Relaxed structures: InAs0.875P0.125/InAs0.75P0.25 on GaSb(001)

Each layer is strained to the substrate's lattice, and an alloy is one quasirandom cell.

A superlattice of the two layers (As39In48P9), relaxed in r2SCAN:
96
Lattice="8.6394 0 0 0 8.6394 0 0 0 35.8667" pbc="T T T"
In 4.331 8.594 0.714
In 8.629 8.637 0.749
In 8.595 4.323 0.799
In 4.362 4.362 0.765
As 2.167 4.326 2.243
As 2.169 8.633 2.232
P 6.47 4.327 2.25
As 6.471 8.633 2.253
In 2.165 2.16 3.744
In 6.473 2.203 3.711
In 6.479 6.437 3.721
In 2.159 6.479 3.755
As 4.328 2.166 5.246
As 8.631 2.166 5.247
As 4.328 6.474 5.247
As 8.631 6.474 5.248
In 4.325 0 6.752
In 0.001 4.326 6.772
In 4.319 4.32 6.761
In 8.634 8.634 6.762
As 2.167 4.329 8.278
As 6.473 4.329 8.276
As 2.167 8.63 8.277
As 6.473 8.63 8.276
In 2.163 2.165 9.777
In 6.477 2.159 9.768
In 2.205 6.474 9.815
In 6.436 6.48 9.805
As 4.326 2.167 11.285
As 8.634 2.168 11.281
P 4.326 6.472 11.281
As 8.634 6.472 11.275
In 4.322 8.596 12.736
In 8.596 4.323 12.803
In 4.362 4.362 12.767
In 8.638 8.637 12.772
As 2.168 4.326 14.25
P 6.471 4.327 14.253
As 2.169 8.633 14.27
As 6.471 8.634 14.261
In 6.474 2.206 15.719
In 6.48 6.435 15.729
In 2.166 2.172 15.767
In 2.16 6.467 15.777
As 4.335 2.177 17.261
As 8.625 2.177 17.262
As 4.335 6.463 17.262
As 8.624 6.463 17.262
In 4.329 0 18.746
In 4.362 4.32 18.796
In 8.596 4.326 18.806
In 8.63 8.634 18.756
As 2.166 4.329 20.272
P 6.472 4.329 20.262
As 2.167 8.63 20.261
As 6.473 8.632 20.264
In 6.476 2.204 21.706
In 6.438 6.437 21.742
In 2.163 2.16 21.764
In 2.207 6.478 21.8
As 4.342 2.165 23.245
As 8.617 2.166 23.239
P 4.345 6.473 23.24
As 8.62 6.474 23.233
In 8.593 4.324 24.748
In 4.367 4.362 24.713
In 4.373 8.596 24.703
In 8.587 8.636 24.738
As 2.168 4.326 26.183
P 6.471 4.327 26.192
As 2.168 8.633 26.183
P 6.471 8.633 26.191
In 6.473 2.159 27.604
In 6.479 6.481 27.615
In 2.165 2.166 27.687
In 2.159 6.474 27.697
As 4.344 2.168 29.161
As 8.614 2.168 29.162
As 4.344 6.472 29.162
As 8.614 6.472 29.163
In 4.329 0 30.653
In 4.37 4.32 30.685
In 8.587 4.326 30.695
In 8.63 8.634 30.664
As 2.166 4.329 32.145
P 6.472 4.329 32.164
As 2.166 8.63 32.167
As 6.473 8.631 32.172
In 6.476 2.205 33.609
In 6.437 6.435 33.645
In 2.163 2.172 33.654
In 2.205 6.466 33.69
As 4.336 2.175 35.142
As 8.623 2.177 35.136
P 4.337 6.461 35.137
As 8.625 6.463 35.131
